Relaxed surfaces of TiMo2 (P-3m1)

Miller indices refer to the conventional cell with roughly a = 4.5 Å, c = 2.7 Å. A slab's termination, or an adsorbate's site, needn't be the most stable one. Unless it was free, the lattice is the bulk crystal's, which may come from another functional.

A (01-11) slab (14 Mo and 7 Ti atoms), relaxed in r2SCAN+rVV10:
21
Lattice="4.3969 0 0 -2.1985 4.7236 0 0 0 28.305" pbc="T T F"
Ti 0 1.665 7.333
Mo 2.198 0.091 7.493
Mo 2.198 3.381 7.574
Mo 2.198 1.741 9.625
Ti 0 3.331 9.622
Mo 0 0.242 9.704
Ti 2.198 0.26 11.894
Mo 0 1.877 11.94
Mo 2.198 3.374 11.867
Mo 0 0.288 14.115
Ti 2.198 1.892 14.152
Mo 0 3.497 14.19
Mo 2.198 0.41 16.438
Mo 0 1.908 16.365
Ti 2.198 3.525 16.411
Mo 0 3.542 18.601
Ti 0 0.453 18.683
Mo 2.198 2.044 18.68
Mo 2.198 0.404 20.731
Mo 2.198 3.694 20.812
Ti 0 2.119 20.972

A (11-20) slab (14 Mo and 7 Ti atoms), relaxed in r2SCAN+rVV10:
21
Lattice="2.7952 0 0 0 7.6157 0 0 0 27.8908" pbc="T T F"
Ti 0 0 7.312
Mo 1.81 2.529 7.471
Mo 0.985 5.086 7.471
Mo 0.981 1.267 9.534
Ti 0 3.808 9.539
Mo 1.814 6.349 9.534
Ti 0 0 11.735
Mo 1.811 2.536 11.756
Mo 0.984 5.079 11.756
Mo 0.983 1.27 13.945
Ti 0 3.808 13.945
Mo 1.812 6.346 13.945
Mo 1.811 2.536 16.134
Mo 0.984 5.079 16.134
Ti 0 0 16.155
Mo 0.981 1.267 18.357
Ti 0 3.808 18.352
Mo 1.814 6.349 18.357
Mo 1.81 2.529 20.42
Mo 0.985 5.086 20.42
Ti 0 0 20.578

A (10-11) slab (14 Mo and 7 Ti atoms), relaxed in r2SCAN+rVV10:
21
Lattice="4.3969 0 0 2.1985 4.7236 0 0 0 29.6362" pbc="T T F"
Mo 4.397 4.49 7.639
Ti 4.397 1.712 8.018
Mo 2.198 3.848 8.816
Mo 2.198 1.245 9.615
Ti 4.397 3.316 10.281
Mo 4.397 0.706 11.034
Mo 2.198 2.886 11.886
Ti 2.198 0.25 12.559
Mo 4.397 2.345 13.278
Mo 2.198 4.524 14.103
Ti 2.198 1.892 14.818
Mo 4.397 3.984 15.533
Mo 4.397 1.44 16.358
Ti 2.198 3.534 17.077
Mo 2.198 0.898 17.75
Mo 4.397 3.079 18.602
Ti 4.397 0.468 19.355
Mo 2.198 2.54 20.022
Mo 4.397 4.66 20.82
Ti 4.397 2.073 21.618
Mo 2.198 4.019 21.997

A (10-10) slab (8 Mo and 4 Ti atoms), relaxed in r2SCAN+rVV10 with the first 4 atoms held:
12
Lattice="2.7952 0 0 0 4.3969 0 0 0 28.6621" pbc="T T F"
Mo 1.81 2.198 12.427
Ti 0 0 13.696
Mo 0.985 2.198 14.966
Mo 1.81 0 16.235
Mo 0.891 2.198 7.526
Mo 1.785 0 8.625
Ti 2.792 2.198 9.85
Mo 0.979 0 11.172
Ti 0.018 2.198 17.501
Mo 1.006 0 18.788
Mo 1.821 2.198 20.019
Ti 0.173 0 21.205

A (0001) slab (12 Mo and 6 Ti atoms), relaxed in r2SCAN+rVV10 with the first 8 atoms held:
18
Lattice="4.3969 0 0 -2.1985 3.8079 0 0 0 30.4862" pbc="T T F"
Mo 2.198 1.269 11.956
Ti 0 0 12.94
Mo 0 2.539 13.925
Mo 2.198 1.269 14.751
Ti 0 0 15.735
Mo 0 2.539 16.72
Mo 2.198 1.269 17.546
Ti 0 0 18.531
Ti 0 0 7.415
Mo 0 2.539 8.452
Mo 2.198 1.269 9.11
Ti 0 0 10.142
Mo 0 2.539 11.131
Mo 0 2.539 19.501
Mo 2.198 1.269 20.319
Ti 0 0 21.408
Mo 0 2.539 22.164
Mo 2.198 1.269 22.823

A (01-12) slab (40 Mo and 20 Ti atoms), relaxed in r2SCAN+rVV10:
60
Lattice="4.3969 0 0 0 16.2249 0 0 0 27.82" pbc="T T F"
Ti 0 16.184 7.485
Mo 2.198 1.618 8.055
Mo 2.198 9.836 8.142
Mo 0 2.972 8.319
Mo 0 11.248 8.335
Ti 2.198 4.576 8.594
Ti 2.198 12.731 8.565
Mo 0 14.25 9.236
Mo 0 6.12 9.28
Mo 2.198 15.675 9.503
Mo 2.198 7.546 9.559
Ti 0 9.08 9.879
Ti 0 0.97 9.992
Mo 2.198 2.527 10.478
Mo 2.198 10.649 10.473
Mo 0 4.007 10.815
Mo 0 12.126 10.801
Ti 2.198 5.53 11.25
Ti 2.198 13.638 11.279
Mo 0 7.061 11.784
Mo 0 15.173 11.806
Mo 2.198 0.408 12.148
Mo 2.198 8.529 12.124
Ti 0 1.95 12.604
Ti 0 10.06 12.573
Mo 2.198 3.476 13.077
Mo 2.198 11.59 13.094
Mo 0 4.933 13.419
Mo 0 13.038 13.436
Ti 2.198 6.474 13.887
Ti 2.198 14.567 13.933
Mo 0 8.002 14.384
Mo 0 16.107 14.401
Mo 2.198 1.34 14.743
Mo 2.198 9.45 14.726
Ti 0 2.865 15.216
Ti 0 10.981 15.247
Mo 2.198 4.407 15.672
Mo 2.198 12.511 15.696
Mo 0 5.867 16.014
Mo 0 13.979 16.036
Ti 2.198 7.402 16.541
Ti 2.198 15.511 16.57
Mo 0 0.808 17.005
Mo 0 8.914 17.019
Mo 2.198 2.288 17.342
Mo 2.198 10.392 17.347
Ti 0 3.845 17.828
Ti 0 11.96 17.941
Mo 2.198 5.366 18.317
Mo 2.198 13.494 18.261
Mo 0 14.92 18.54
Mo 0 6.79 18.584
Ti 2.198 0.239 19.225
Ti 2.198 8.309 19.255
Mo 0 1.844 19.501
Mo 0 9.792 19.485
Mo 2.198 11.204 19.678
Mo 2.198 3.198 19.765
Ti 0 4.856 20.335

A (21-30) slab (40 Mo and 20 Ti atoms), relaxed in r2SCAN+rVV10:
60
Lattice="2.7952 0 0 0 23.2664 0 0 0 29.0923" pbc="T T F"
Ti 2.742 23.212 7.507
Mo 0.954 9.04 8.03
Mo 0.986 20.827 7.979
Mo 1.773 6.646 8.409
Mo 1.789 18.296 8.455
Ti 2.717 4.127 8.691
Ti 0.017 15.817 8.737
Mo 0.979 1.676 9.307
Mo 0.966 13.323 9.332
Mo 1.823 10.818 9.715
Mo 1.816 22.44 9.794
Ti 0.02 8.32 10.233
Ti 2.789 19.935 10.255
Mo 0.973 5.795 10.685
Mo 0.979 17.438 10.713
Mo 1.795 3.328 11.142
Mo 1.811 14.954 11.157
Ti 0.014 12.472 11.607
Ti 2.777 0.842 11.701
Mo 0.991 9.989 12.145
Mo 0.986 21.604 12.187
Mo 1.816 7.48 12.631
Mo 1.813 19.103 12.662
Ti 2.792 4.981 13.074
Ti 0.001 16.606 13.106
Mo 0.978 2.505 13.591
Mo 0.984 14.129 13.582
Mo 1.812 11.649 14.043
Mo 1.809 0.008 14.085
Ti 0.007 9.149 14.524
Ti 2.789 20.764 14.568
Mo 0.986 6.64 15.007
Mo 0.983 18.265 15.049
Mo 1.817 4.142 15.501
Mo 1.811 15.785 15.51
Ti 0.003 1.666 16.018
Ti 2.794 13.307 15.986
Mo 0.982 10.811 16.43
Mo 0.979 22.434 16.461
Mo 1.809 8.31 16.906
Mo 1.804 19.925 16.947
Ti 0.019 5.805 17.391
Ti 2.781 17.442 17.485
Mo 1 3.32 17.95
Mo 0.984 14.96 17.935
Mo 1.822 0.853 18.407
Mo 1.816 12.476 18.379
Ti 0.007 9.979 18.837
Ti 2.776 21.594 18.859
Mo 0.979 7.473 19.298
Mo 0.972 19.095 19.377
Mo 1.817 4.972 19.785
Mo 1.829 16.591 19.76
Ti 0.078 2.521 20.401
Ti 2.778 14.097 20.355
Mo 1.006 11.617 20.638
Mo 1.022 0.002 20.683
Mo 1.81 9.087 21.113
Mo 1.841 20.874 21.062
Ti 0.053 6.702 21.585

A (12-31) slab (20 Mo and 10 Ti atoms), relaxed in r2SCAN+rVV10:
30
Lattice="5.2102 0 0 -1.1438 7.0197 0 0 0 26.2647" pbc="T T F"
Ti 2.149 3.775 7.377
Mo 0.849 1.643 7.558
Mo 3.402 6.331 7.63
Ti 0.683 5.948 8.551
Mo 3.163 1.314 8.702
Mo 4.572 3.555 8.655
Ti 0.357 0.919 9.893
Mo 3.064 5.563 9.904
Mo 1.654 3.297 9.965
Mo 2.717 0.506 11.219
Ti 4.051 2.883 11.218
Mo 0.184 5.266 11.231
Mo 5.027 0.221 12.513
Mo 1.232 2.495 12.472
Ti 2.566 4.864 12.492
Mo 3.546 2.207 13.793
Mo -0.249 4.482 13.752
Ti 1.068 6.858 13.772
Ti 0.727 1.82 15.047
Mo 2.061 4.197 15.046
Mo 3.45 6.456 15.034
Mo 3.124 1.405 16.3
Ti 4.421 3.783 16.372
Mo 0.57 6.159 16.361
Mo 0.206 1.147 17.609
Mo 1.615 3.388 17.563
Ti 2.951 5.774 17.713
Mo 0.233 5.391 18.634
Mo 3.929 3.059 18.706
Ti 2.629 0.927 18.888

A (10-12) slab (20 Mo and 10 Ti atoms), relaxed in r2SCAN+rVV10:
30
Lattice="4.3969 0 0 0 8.1124 0 0 0 26.6075" pbc="T T F"
Ti 0 0.982 7.395
Mo 0 6.578 7.576
Mo 0 3.816 7.729
Mo 2.198 2.787 8.711
Ti 2.198 5.538 8.669
Mo 2.198 0.117 8.764
Ti 0 1.931 9.979
Mo 0 7.356 9.991
Mo 0 4.671 10.067
Mo 2.198 3.75 11.303
Ti 2.198 6.469 11.328
Mo 2.198 1.091 11.422
Mo 0 0.163 12.595
Ti 0 2.902 12.64
Mo 0 5.619 12.7
Mo 2.198 4.697 13.908
Mo 2.198 2.04 14.012
Ti 2.198 7.414 13.967
Mo 0 1.112 15.186
Ti 0 3.847 15.28
Mo 0 6.566 15.305
Mo 2.198 5.645 16.541
Ti 2.198 0.273 16.628
Mo 2.198 2.96 16.617
Mo 0 2.087 17.843
Ti 0 4.778 17.938
Mo 0 7.529 17.896
Mo 2.198 6.5 18.878
Mo 2.198 3.738 19.032
Ti 2.198 1.221 19.213
